Relaxed structures from a DFT study of these cases:
- MoO2Cl2 adsorbed on a full inhibitor layer of ethanol (bound by EtOH → C2H5O* + ½ H2; 5.9 per nm²) on bare Mo(110)
- the reaction MoO2Cl2 → MoO2Cl* + Cl* at a full inhibitor layer of ethanol (bound by EtOH → C2H5O* + ½ H2; 5.9 per nm²) on bare Mo(110)
- the reaction MoO2Cl2 → MoOCl2* + O* at a full inhibitor layer of ethanol (bound by EtOH → C2H5O* + ½ H2; 5.9 per nm²) on bare Mo(110)
- the reaction MoO2Cl2 → MoO2Cl2* (between the inhibitors) at a full inhibitor layer of ethanol (bound by EtOH → C2H5O* + ½ H2; 5.9 per nm²) on bare Mo(110)
- the reaction [C2H5O]* + MoO2Cl2 → Cl* + [C2H5O]MoO2Cl* at a full inhibitor layer of ethanol (bound by EtOH → C2H5O* + ½ H2; 5.9 per nm²) on bare Mo(110)
- MoO2Cl2 adsorbed on a full inhibitor layer of ethanol (bound by EtOH → C2H5O* + ½ H2; 5.9 per nm²), less one molecule per cell, on bare Mo(110)
- the reaction MoO2Cl2 → MoO2Cl* + Cl* at a full inhibitor layer of ethanol (bound by EtOH → C2H5O* + ½ H2; 5.9 per nm²), less one molecule per cell, on bare Mo(110)

They can include metastable forms and reference structures, such as a clean host or a free molecule. Learned potentials proposed many of the starting structures, and made any amorphous part.

A slab (C18Cl2H45Mo89O11), relaxed in r2SCAN+rVV10 with the first 44 atoms held:
165
Lattice="12.9631 0 0 -6.1003 11.8623 0 0 0 27.5" pbc="T T F"
Mo 6.482 0 6
Mo 9.15 0.539 6
Mo 11.819 1.078 6
Mo 1.525 1.618 6
Mo 4.194 2.157 6
Mo 6.863 2.696 6
Mo 9.532 3.235 6
Mo -0.762 3.774 6
Mo 1.906 4.314 6
Mo 4.575 4.853 6
Mo 7.244 5.392 6
Mo -3.05 5.931 6
Mo -0.381 6.47 6
Mo 2.288 7.01 6
Mo 4.957 7.549 6
Mo 7.625 8.088 6
Mo -2.669 8.627 6
Mo 0 9.166 6
Mo 2.669 9.706 6
Mo 5.338 10.245 6
Mo -4.957 10.784 6
Mo -2.288 11.323 6
Mo 0 0 8.223
Mo 2.669 0.539 8.223
Mo 5.338 1.078 8.223
Mo 8.007 1.618 8.223
Mo 10.676 2.157 8.223
Mo 0.381 2.696 8.223
Mo 3.05 3.235 8.223
Mo 5.719 3.774 8.223
Mo 8.388 4.314 8.223
Mo -1.906 4.853 8.223
Mo 0.763 5.392 8.223
Mo 3.431 5.931 8.223
Mo 6.1 6.47 8.223
Mo 8.769 7.01 8.223
Mo -1.525 7.549 8.223
Mo 1.144 8.088 8.223
Mo 3.813 8.627 8.223
Mo 6.482 9.166 8.223
Mo -3.813 9.706 8.223
Mo -1.144 10.245 8.223
Mo 1.525 10.784 8.223
Mo 4.194 11.323 8.223
Mo 11.83 1.046 10.436
Mo 4.176 2.164 10.441
Mo 6.85 2.705 10.424
Mo 9.507 3.235 10.446
Mo 4.565 4.881 10.442
Mo -0.371 6.502 10.432
Mo -2.682 8.619 10.414
Mo -4.951 10.743 10.408
Mo 6.515 0.008 10.47
Mo 9.177 0.548 10.467
Mo 1.515 1.606 10.458
Mo -0.746 3.799 10.475
Mo 1.885 4.3 10.484
Mo 7.259 5.411 10.466
Mo 9.899 5.914 10.487
Mo 2.26 6.988 10.46
Mo 4.949 7.551 10.493
Mo 7.619 8.053 10.492
Mo 0.003 9.175 10.459
Mo 2.705 9.722 10.484
Mo 5.335 10.225 10.46
Mo -2.267 11.346 10.469
Mo 5.706 3.745 12.448
Mo 0 0.045 12.524
Mo -1.872 4.905 12.545
Mo 2.605 0.482 12.559
Mo 7.907 1.694 12.616
Mo 10.706 2.207 12.571
Mo 3.14 3.198 12.595
Mo 3.464 5.85 12.629
Mo -1.539 7.528 12.612
Mo 1.191 8.102 12.556
Mo 3.733 8.575 12.591
Mo 6.509 9.201 12.631
Mo -3.775 9.747 12.559
Mo -1.207 10.187 12.568
Mo 1.47 10.856 12.638
Mo 8.821 7.098 12.692
Mo 5.328 1.075 12.758
Mo 0.385 2.718 12.776
Mo 8.349 4.321 12.79
Mo 0.78 5.355 12.781
Mo 6.069 6.371 12.756
Mo 4.057 11.325 12.892
O 10.11 3.792 13.895
O 4.902 9.571 14.034
O 3.582 1.565 14.11
O 7.771 5.959 14.131
O 0.041 7.108 14.066
O -0.18 11.281 14.109
O 8.165 8.845 14.18
O 0.718 4.061 14.428
O 4.573 6.472 14.362
O 7.926 2.807 14.567
Mo 9.63 1.653 14.688
Cl -0.139 1.053 14.772
O 3.789 11.737 14.818
H 6.047 3.405 15.038
H -2.444 9.238 15.242
H 6.346 1.697 15.262
C 3.11 1.233 15.435
H 2.027 1.335 15.418
C 6.783 2.686 15.421
H -1.027 3.518 15.414
H 4.978 4.719 15.357
H 3.301 5.217 15.381
C 0.008 7.524 15.441
H -0.161 8.601 15.437
C 5.271 9.48 15.434
H -4.679 10.513 15.369
C 4.331 5.593 15.464
H 2.128 7.557 15.528
H 5.789 8.521 15.514
C -4.554 9.429 15.479
C -0.271 11.13 15.541
H 3.339 0.177 15.614
C -0.147 4.135 15.576
C 7.828 6.044 15.565
H -2.999 6.211 15.566
H 1.593 10.083 15.595
H 5.971 10.298 15.605
H -0.501 5.163 15.67
H -0.965 10.318 15.75
H 7.56 7.069 15.828
H -0.856 7.053 15.923
H 5.386 0.174 15.953
H 9.395 4.606 15.986
H 7.051 5.383 15.955
C -3.191 9.095 16.028
C 9.185 5.665 16.104
C 1.297 7.186 16.133
H 3.316 8.926 16.132
H 1.713 11.753 16.128
H 1.42 6.111 16.242
H 7.641 9.075 16.169
C 1.076 10.869 16.152
H 3.534 3.167 16.253
H -3.13 8.066 16.373
C 4.157 9.535 16.45
C 3.678 2.118 16.512
H 3.817 10.548 16.632
H 4.734 1.938 16.691
H 0.789 2.628 16.795
C 0.561 3.692 16.836
C 4.529 6.223 16.826
C 7.075 2.921 16.891
H 5.518 6.672 16.927
H -2.965 9.754 16.871
Cl 10.24 2.261 16.954
H 7.815 3.703 17.032
H 1.492 4.241 16.998
H 3.784 6.986 17.031
H 1.336 7.649 17.122
H 9.241 5.913 17.168
H 0.967 10.548 17.192
H 3.144 1.927 17.446
H 7.469 2.027 17.373
H 6.158 3.222 17.401
H 4.539 9.118 17.385
H 4.433 5.445 17.589
H -0.097 3.856 17.691

A slab (C16ClH40Mo88O8), relaxed in r2SCAN+rVV10 with the first 44 atoms held:
153
Lattice="12.9631 0 0 -6.1003 11.8623 0 0 0 27.5" pbc="T T F"
Mo 6.482 0 6
Mo 9.15 0.539 6
Mo 11.819 1.078 6
Mo 1.525 1.618 6
Mo 4.194 2.157 6
Mo 6.863 2.696 6
Mo 9.532 3.235 6
Mo -0.762 3.774 6
Mo 1.906 4.314 6
Mo 4.575 4.853 6
Mo 7.244 5.392 6
Mo -3.05 5.931 6
Mo -0.381 6.47 6
Mo 2.288 7.01 6
Mo 4.957 7.549 6
Mo 7.625 8.088 6
Mo -2.669 8.627 6
Mo 0 9.166 6
Mo 2.669 9.706 6
Mo 5.338 10.245 6
Mo -4.957 10.784 6
Mo -2.288 11.323 6
Mo 0 0 8.223
Mo 2.669 0.539 8.223
Mo 5.338 1.078 8.223
Mo 8.007 1.618 8.223
Mo 10.676 2.157 8.223
Mo 0.381 2.696 8.223
Mo 3.05 3.235 8.223
Mo 5.719 3.774 8.223
Mo 8.388 4.314 8.223
Mo -1.906 4.853 8.223
Mo 0.763 5.392 8.223
Mo 3.431 5.931 8.223
Mo 6.1 6.47 8.223
Mo 8.769 7.01 8.223
Mo -1.525 7.549 8.223
Mo 1.144 8.088 8.223
Mo 3.813 8.627 8.223
Mo 6.482 9.166 8.223
Mo -3.813 9.706 8.223
Mo -1.144 10.245 8.223
Mo 1.525 10.784 8.223
Mo 4.194 11.323 8.223
Mo 1.531 1.603 10.444
Mo 4.193 2.168 10.449
Mo 6.861 2.691 10.441
Mo 9.531 3.232 10.399
Mo 4.568 4.884 10.445
Mo -2.687 8.618 10.424
Mo -4.958 10.762 10.436
Mo 9.159 0.547 10.451
Mo 11.819 1.074 10.465
Mo -0.74 3.787 10.468
Mo 1.898 4.311 10.462
Mo 7.272 5.401 10.466
Mo -3.044 5.923 10.454
Mo -0.384 6.488 10.465
Mo 2.254 6.991 10.47
Mo 4.953 7.549 10.481
Mo 7.619 8.06 10.491
Mo -0.001 9.168 10.471
Mo 2.696 9.719 10.464
Mo 5.335 10.254 10.496
Mo -2.268 11.341 10.471
Mo 0.399 11.861 10.469
Mo 8.031 1.712 12.543
Mo 5.748 3.705 12.522
Mo -1.971 4.819 12.507
Mo 0.064 0.132 12.596
Mo 2.585 0.501 12.586
Mo 10.697 2.166 12.582
Mo 0.364 2.785 12.646
Mo 3.148 3.219 12.593
Mo 8.338 4.34 12.627
Mo 3.447 5.833 12.645
Mo -1.549 7.517 12.643
Mo 1.201 8.121 12.564
Mo 3.742 8.592 12.571
Mo 6.527 9.148 12.633
Mo -3.771 9.753 12.586
Mo -1.214 10.186 12.574
Mo 5.383 1.119 12.747
Mo 8.845 7.088 12.721
Mo 1.524 10.871 12.656
Mo 4.096 11.288 12.746
Mo 0.804 5.362 12.8
Mo 6.042 6.395 12.766
O 4.889 9.613 14.026
O 3.535 1.591 14.114
O 7.781 5.842 14.1
O 0.073 7.089 14.071
O -0.157 11.331 14.058
O 8.189 8.751 14.165
O 0.56 3.979 14.432
O 4.611 6.414 14.37
Cl 11.394 0.706 14.576
H -1.396 3.614 15.007
H 5.075 4.645 15.337
C 3.03 1.345 15.438
H 1.937 1.393 15.382
C -0.454 4.005 15.429
H 3.403 5.16 15.439
H -2.406 9.183 15.368
C 5.2 9.462 15.419
C 4.435 5.529 15.475
C 7.856 5.667 15.522
C 0.073 7.45 15.459
H 5.554 8.436 15.546
H -0.006 8.541 15.507
C -4.542 9.162 15.522
C -0.25 11.449 15.49
H 9.203 3.988 15.552
H 10.006 5.562 15.577
H 2.197 7.315 15.587
H 6.016 10.155 15.636
H -4.666 10.252 15.555
H 3.301 0.321 15.716
H 5.491 0.594 15.711
H -0.642 5.043 15.72
H 7.907 0.097 15.778
H 7.006 5.044 15.813
H -0.997 10.73 15.841
H -0.829 7.033 15.921
H 1.462 10.229 15.856
C 9.143 5.005 15.951
H 7.741 6.652 15.981
H -3.06 7.678 16.015
C -3.177 8.763 16.021
C 1.325 6.963 16.143
H 3.192 9.094 16.064
C 1.088 11.214 16.128
H 3.147 3.34 16.204
H 1.363 5.873 16.166
H 7.645 8.714 16.152
H 3.711 10.782 16.215
C 4.028 9.745 16.314
H 0.108 2.149 16.369
C 3.549 2.354 16.433
H 4.64 2.414 16.411
C -0.056 3.192 16.642
C 4.685 6.193 16.813
H 5.703 6.577 16.895
H 9.188 4.963 17.043
H 3.994 7.02 16.975
H -3.032 9.128 17.042
H 0.858 3.584 17.094
H 1.372 7.344 17.167
H 1.011 11.276 17.218
H 3.231 2.078 17.441
H -0.854 3.224 17.389
H 4.313 9.564 17.354
H 4.535 5.461 17.612

A molecule (C2ClH5MoO3), relaxed in r2SCAN+rVV10:
12
C2ClH5MoO3
C -1.621 0.175 0.866
C -0.963 -0.1 -0.464
O 0.297 0.584 -0.536
H -2.592 -0.322 0.905
H -1.772 1.244 1.008
H -1.008 -0.206 1.684
H -0.799 -1.17 -0.617
H -1.561 0.283 -1.294
Mo 2.042 0.013 -0.323
O 2.014 -1.556 0.293
O 2.827 1.009 0.789
Cl 3.136 0.047 -2.31

A slab (C16Cl2H40Mo89O10), relaxed in r2SCAN+rVV10 with the first 44 atoms held:
157
Lattice="12.9631 0 0 -6.1003 11.8623 0 0 0 27.5" pbc="T T F"
Mo 6.482 0 6
Mo 9.15 0.539 6
Mo 11.819 1.078 6
Mo 1.525 1.618 6
Mo 4.194 2.157 6
Mo 6.863 2.696 6
Mo 9.532 3.235 6
Mo -0.762 3.774 6
Mo 1.906 4.314 6
Mo 4.575 4.853 6
Mo 7.244 5.392 6
Mo -3.05 5.931 6
Mo -0.381 6.47 6
Mo 2.288 7.01 6
Mo 4.957 7.549 6
Mo 7.625 8.088 6
Mo -2.669 8.627 6
Mo 0 9.166 6
Mo 2.669 9.706 6
Mo 5.338 10.245 6
Mo -4.957 10.784 6
Mo -2.288 11.323 6
Mo 0 0 8.223
Mo 2.669 0.539 8.223
Mo 5.338 1.078 8.223
Mo 8.007 1.618 8.223
Mo 10.676 2.157 8.223
Mo 0.381 2.696 8.223
Mo 3.05 3.235 8.223
Mo 5.719 3.774 8.223
Mo 8.388 4.314 8.223
Mo -1.906 4.853 8.223
Mo 0.763 5.392 8.223
Mo 3.431 5.931 8.223
Mo 6.1 6.47 8.223
Mo 8.769 7.01 8.223
Mo -1.525 7.549 8.223
Mo 1.144 8.088 8.223
Mo 3.813 8.627 8.223
Mo 6.482 9.166 8.223
Mo -3.813 9.706 8.223
Mo -1.144 10.245 8.223
Mo 1.525 10.784 8.223
Mo 4.194 11.323 8.223
Mo 1.54 1.603 10.429
Mo 4.178 2.164 10.445
Mo 6.823 2.721 10.376
Mo 9.523 3.221 10.399
Mo 1.889 4.304 10.449
Mo 9.91 5.922 10.435
Mo -2.687 8.614 10.426
Mo 5.342 10.226 10.449
Mo 6.498 0.008 10.494
Mo 9.156 0.531 10.472
Mo 11.809 1.047 10.476
Mo -0.763 3.76 10.47
Mo 4.565 4.883 10.459
Mo 7.269 5.413 10.451
Mo -0.396 6.458 10.476
Mo 2.28 7.003 10.473
Mo 4.954 7.552 10.479
Mo 7.629 8.058 10.505
Mo 0.019 9.175 10.476
Mo 2.684 9.725 10.456
Mo -4.975 10.755 10.46
Mo -2.244 11.354 10.475
Mo 7.928 1.771 12.509
Mo 5.697 3.742 12.48
Mo 0.071 0.116 12.631
Mo 2.583 0.503 12.59
Mo 0.322 2.7 12.63
Mo 3.097 3.229 12.623
Mo 8.368 4.431 12.575
Mo -1.953 4.75 12.594
Mo 3.366 5.789 12.639
Mo -1.547 7.488 12.608
Mo 1.186 8.117 12.571
Mo 3.848 8.483 12.627
Mo -3.715 9.771 12.578
Mo -1.189 10.198 12.573
Mo 10.616 2.13 12.676
Mo 0.802 5.414 12.742
Mo 6.058 6.456 12.726
Mo 8.837 7.075 12.712
Mo 6.457 9.211 12.712
Mo 4.184 11.166 12.689
Mo 5.36 1.095 12.823
Mo 1.611 10.753 12.775
O 3.526 1.62 14.113
O -0.37 4.233 14.075
O 7.699 5.853 14.106
O 4.426 6.862 14.14
O 0.03 7.115 14.064
O 8.168 8.72 14.076
O 5.871 10.88 14.117
O -0.195 11.258 14.117
O 2.9 11.06 14.445
Mo 8.994 1.067 14.677
O 10.61 1.966 14.665
Cl 6.689 2.2 14.812
H -0.381 8.638 15.348
H 1.964 1.722 15.393
C -0.161 7.574 15.415
H -2.543 8.883 15.424
C 3.034 1.532 15.461
H 9.104 3.969 15.525
C -0.609 4.253 15.501
C 7.688 5.594 15.523
C 4.269 6.495 15.522
C 8.303 9.053 15.469
H -4.717 10.141 15.539
C -0.564 11.147 15.515
H 3.248 6.132 15.647
H -1.423 10.473 15.559
C 5.72 10.952 15.561
H -1.463 3.602 15.689
H 6.846 4.923 15.719
H 9.831 5.562 15.696
H 4.94 5.654 15.72
H 5.202 0.269 15.837
H 3.162 0.501 15.81
H 12.312 1.153 15.754
H -0.886 5.275 15.752
H -1.051 7.082 15.816
H 4.661 11.087 15.779
H 3.696 3.516 15.927
H 1.51 4.224 15.874
H 1.908 7.843 15.852
H 1.164 9.915 15.909
H 0.732 0.065 16.017
C 8.971 4.952 15.979
H 7.502 6.542 16.035
H 7.449 8.625 16
H 6.005 9.981 15.961
H -3.341 7.474 16.121
H 3.969 8.537 16.137
C -3.369 8.56 16.058
C 12.626 0.2 16.178
H 0.674 2.726 16.311
C 0.591 3.81 16.297
C 1.043 7.332 16.278
C 3.701 2.524 16.386
H 1.263 6.269 16.359
C 4.553 7.662 16.431
H 5.61 7.929 16.393
C 0.569 10.683 16.398
H 4.734 2.258 16.611
H 1.234 11.502 16.665
Cl 8.994 1.433 17.11
H 8.961 4.811 17.063
H -3.239 8.973 17.062
H 12.428 0.224 17.253
H 3.146 2.573 17.326
H 0.492 4.149 17.331
H 0.867 7.729 17.28
H 0.157 10.276 17.325
H 4.304 7.406 17.463

A slab (C16Cl2H40Mo89O10), relaxed in r2SCAN+rVV10 with the first 44 atoms held:
157
Lattice="12.9631 0 0 -6.1003 11.8623 0 0 0 27.5" pbc="T T F"
Mo 6.482 0 6
Mo 9.15 0.539 6
Mo 11.819 1.078 6
Mo 1.525 1.618 6
Mo 4.194 2.157 6
Mo 6.863 2.696 6
Mo 9.532 3.235 6
Mo -0.762 3.774 6
Mo 1.906 4.314 6
Mo 4.575 4.853 6
Mo 7.244 5.392 6
Mo -3.05 5.931 6
Mo -0.381 6.47 6
Mo 2.288 7.01 6
Mo 4.957 7.549 6
Mo 7.625 8.088 6
Mo -2.669 8.627 6
Mo 0 9.166 6
Mo 2.669 9.706 6
Mo 5.338 10.245 6
Mo -4.957 10.784 6
Mo -2.288 11.323 6
Mo 0 0 8.223
Mo 2.669 0.539 8.223
Mo 5.338 1.078 8.223
Mo 8.007 1.618 8.223
Mo 10.676 2.157 8.223
Mo 0.381 2.696 8.223
Mo 3.05 3.235 8.223
Mo 5.719 3.774 8.223
Mo 8.388 4.314 8.223
Mo -1.906 4.853 8.223
Mo 0.763 5.392 8.223
Mo 3.431 5.931 8.223
Mo 6.1 6.47 8.223
Mo 8.769 7.01 8.223
Mo -1.525 7.549 8.223
Mo 1.144 8.088 8.223
Mo 3.813 8.627 8.223
Mo 6.482 9.166 8.223
Mo -3.813 9.706 8.223
Mo -1.144 10.245 8.223
Mo 1.525 10.784 8.223
Mo 4.194 11.323 8.223
Mo 1.54 1.602 10.428
Mo 4.179 2.164 10.445
Mo 6.823 2.722 10.376
Mo 9.523 3.221 10.399
Mo 1.89 4.304 10.448
Mo 9.91 5.922 10.435
Mo -2.687 8.614 10.425
Mo 5.342 10.226 10.447
Mo 6.499 0.008 10.495
Mo 9.156 0.53 10.471
Mo 11.809 1.047 10.476
Mo -0.763 3.76 10.47
Mo 4.564 4.884 10.459
Mo 7.269 5.413 10.451
Mo -0.395 6.458 10.476
Mo 2.28 7.003 10.472
Mo 4.954 7.552 10.479
Mo 7.629 8.059 10.505
Mo 0.02 9.175 10.476
Mo 2.684 9.724 10.456
Mo -4.974 10.755 10.459
Mo -2.244 11.354 10.475
Mo 7.928 1.773 12.508
Mo 5.698 3.741 12.48
Mo 0.071 0.116 12.631
Mo 2.584 0.502 12.589
Mo 0.322 2.701 12.63
Mo 3.095 3.23 12.623
Mo 8.367 4.433 12.576
Mo -1.955 4.75 12.594
Mo 3.365 5.79 12.638
Mo -1.546 7.489 12.607
Mo 1.188 8.119 12.572
Mo 3.849 8.484 12.628
Mo -3.714 9.77 12.577
Mo -1.188 10.199 12.574
Mo 10.616 2.13 12.677
Mo 0.802 5.414 12.742
Mo 6.059 6.454 12.726
Mo 8.837 7.075 12.712
Mo 6.456 9.214 12.711
Mo 4.187 11.164 12.689
Mo 5.357 1.096 12.822
Mo 1.611 10.753 12.774
O 3.529 1.618 14.111
O -0.371 4.233 14.074
O 7.701 5.857 14.108
O 4.426 6.864 14.137
O 0.033 7.114 14.062
O 8.167 8.721 14.072
O 5.873 10.884 14.122
O -0.191 11.258 14.117
O 2.899 11.066 14.442
Mo 8.993 1.072 14.674
O 10.61 1.967 14.668
Cl 6.682 2.213 14.8
H 1.97 1.704 15.396
C -0.174 7.565 15.413
H -0.396 8.629 15.351
H -2.553 8.903 15.439
C 3.042 1.522 15.461
H 9.11 3.976 15.53
C -0.605 4.245 15.501
C 7.689 5.597 15.524
C 4.261 6.505 15.52
C 8.291 9.055 15.465
H -4.737 10.142 15.533
C -0.551 11.145 15.517
H 3.239 6.139 15.64
H -1.418 10.481 15.564
C 5.716 10.962 15.565
H 12.338 1.157 15.735
H -1.456 3.589 15.688
H 6.849 4.923 15.719
H 9.832 5.572 15.696
H 4.933 5.669 15.728
H 5.228 0.27 15.846
H 3.179 0.492 15.805
H -0.887 5.264 15.759
H -1.069 7.069 15.799
H 4.657 11.106 15.776
H 3.693 3.51 15.93
H 1.515 4.223 15.864
H 1.888 7.837 15.882
H 1.167 9.895 15.89
C 8.974 4.96 15.982
H 7.498 6.544 16.037
H 7.435 8.622 15.99
H 5.991 9.992 15.971
H 0.734 0.054 16.055
H -3.345 7.485 16.124
C -3.382 8.571 16.064
H 3.951 8.552 16.114
C 12.625 0.207 16.183
H 0.687 2.721 16.3
C 0.6 3.804 16.29
C 1.02 7.318 16.29
C 3.703 2.517 16.387
H 1.243 6.256 16.364
C 4.533 7.679 16.423
H 5.59 7.948 16.396
C 0.581 10.664 16.39
H 4.737 2.256 16.611
H 1.256 11.474 16.661
Cl 8.977 1.443 17.106
H 8.966 4.822 17.066
H -3.265 8.982 17.071
H 12.398 0.254 17.252
H 3.148 2.561 17.327
H 0.505 4.139 17.326
H 0.828 7.705 17.293
H 0.17 10.251 17.316
H 4.271 7.432 17.454

A slab (C16Cl2H40Mo89O10), relaxed in r2SCAN+rVV10 with the first 44 atoms held:
157
Lattice="12.9631 0 0 -6.1003 11.8623 0 0 0 27.5" pbc="T T F"
Mo 6.482 0 6
Mo 9.15 0.539 6
Mo 11.819 1.078 6
Mo 1.525 1.618 6
Mo 4.194 2.157 6
Mo 6.863 2.696 6
Mo 9.532 3.235 6
Mo -0.762 3.774 6
Mo 1.906 4.314 6
Mo 4.575 4.853 6
Mo 7.244 5.392 6
Mo -3.05 5.931 6
Mo -0.381 6.47 6
Mo 2.288 7.01 6
Mo 4.957 7.549 6
Mo 7.625 8.088 6
Mo -2.669 8.627 6
Mo 0 9.166 6
Mo 2.669 9.706 6
Mo 5.338 10.245 6
Mo -4.957 10.784 6
Mo -2.288 11.323 6
Mo 0 0 8.223
Mo 2.669 0.539 8.223
Mo 5.338 1.078 8.223
Mo 8.007 1.618 8.223
Mo 10.676 2.157 8.223
Mo 0.381 2.696 8.223
Mo 3.05 3.235 8.223
Mo 5.719 3.774 8.223
Mo 8.388 4.314 8.223
Mo -1.906 4.853 8.223
Mo 0.763 5.392 8.223
Mo 3.431 5.931 8.223
Mo 6.1 6.47 8.223
Mo 8.769 7.01 8.223
Mo -1.525 7.549 8.223
Mo 1.144 8.088 8.223
Mo 3.813 8.627 8.223
Mo 6.482 9.166 8.223
Mo -3.813 9.706 8.223
Mo -1.144 10.245 8.223
Mo 1.525 10.784 8.223
Mo 4.194 11.323 8.223
Mo 1.539 1.599 10.421
Mo 4.184 2.171 10.444
Mo 6.826 2.722 10.398
Mo 9.515 3.218 10.413
Mo 1.885 4.305 10.442
Mo 4.547 4.893 10.434
Mo 9.908 5.919 10.432
Mo -2.681 8.617 10.427
Mo 5.348 10.22 10.436
Mo 6.511 0.024 10.508
Mo 9.149 0.532 10.481
Mo 11.812 1.04 10.466
Mo -0.765 3.76 10.468
Mo 7.262 5.406 10.454
Mo -0.396 6.458 10.473
Mo 2.273 7.008 10.467
Mo 4.954 7.553 10.484
Mo 7.632 8.055 10.501
Mo 0.02 9.18 10.473
Mo 2.691 9.726 10.462
Mo -4.97 10.751 10.457
Mo -2.24 11.351 10.469
Mo 5.696 3.758 12.504
Mo 0.077 0.101 12.619
Mo 2.589 0.504 12.571
Mo 7.927 1.797 12.626
Mo 0.323 2.698 12.624
Mo 3.077 3.233 12.611
Mo 8.398 4.448 12.589
Mo -1.956 4.764 12.6
Mo 3.365 5.798 12.62
Mo -1.545 7.479 12.599
Mo 1.18 8.115 12.569
Mo 3.838 8.469 12.63
Mo -3.707 9.767 12.575
Mo -1.173 10.21 12.581
Mo 10.627 2.126 12.665
Mo 0.8 5.414 12.734
Mo 6.065 6.434 12.727
Mo 8.832 7.085 12.708
Mo 6.476 9.2 12.706
Mo 4.244 11.159 12.676
Mo 5.312 1.086 12.807
Mo 1.61 10.763 12.752
O 3.502 1.621 14.102
O -0.373 4.232 14.066
O 7.712 5.868 14.114
O 4.428 6.837 14.14
O 0.033 7.102 14.059
O 8.182 8.722 14.081
O 5.906 10.855 14.124
O -0.169 11.283 14.122
O 2.913 10.933 14.375
Mo 9.139 0.95 14.628
O 10.711 1.954 14.629
Cl 6.337 2.561 14.586
C 3.034 1.436 15.45
H 1.952 1.56 15.397
C -0.176 7.531 15.414
H -0.404 8.595 15.37
H -2.513 8.976 15.405
H 9.153 4.025 15.544
C -0.595 4.226 15.494
C 7.745 5.651 15.538
C 4.278 6.432 15.511
C -4.635 9.087 15.465
H -4.715 10.174 15.508
C -0.462 11.202 15.538
H 9.889 5.628 15.618
H 3.253 6.079 15.637
H -1.397 10.643 15.631
C 5.716 10.891 15.561
H 3.23 0.399 15.739
H -1.458 3.584 15.676
H 4.94 5.577 15.677
H 4.646 11.01 15.748
H 12.291 1.089 15.82
H 1.524 4.173 15.847
H 6.911 4.987 15.783
H -0.85 5.244 15.776
H -1.069 7.028 15.794
H 1.159 9.801 15.773
H 5.46 0.358 15.886
H 1.892 7.784 15.879
H 5.99 9.912 15.947
H 3.612 3.425 16.015
C 9.046 5.027 15.965
H 7.574 6.614 16.026
H 7.49 8.653 16.018
H 0.701 0.002 16.136
H -3.268 7.555 16.132
C -3.326 8.639 16.05
C 12.587 0.129 16.24
H 0.688 2.657 16.206
H 3.988 8.451 16.198
C 0.609 3.74 16.255
H 1.238 6.203 16.343
C 1.02 7.268 16.285
C 0.646 10.567 16.349
C 3.642 2.414 16.429
C 4.585 7.571 16.448
H 5.64 7.844 16.386
H 4.677 2.179 16.673
H 1.385 11.299 16.664
Cl 8.664 1.592 16.902
H -3.201 9.073 17.046
H 9.084 4.934 17.053
H 0.221 10.111 17.247
H 12.337 0.129 17.305
H 0.52 4.023 17.307
H 0.836 7.642 17.294
H 3.059 2.403 17.354
H 4.368 7.282 17.479
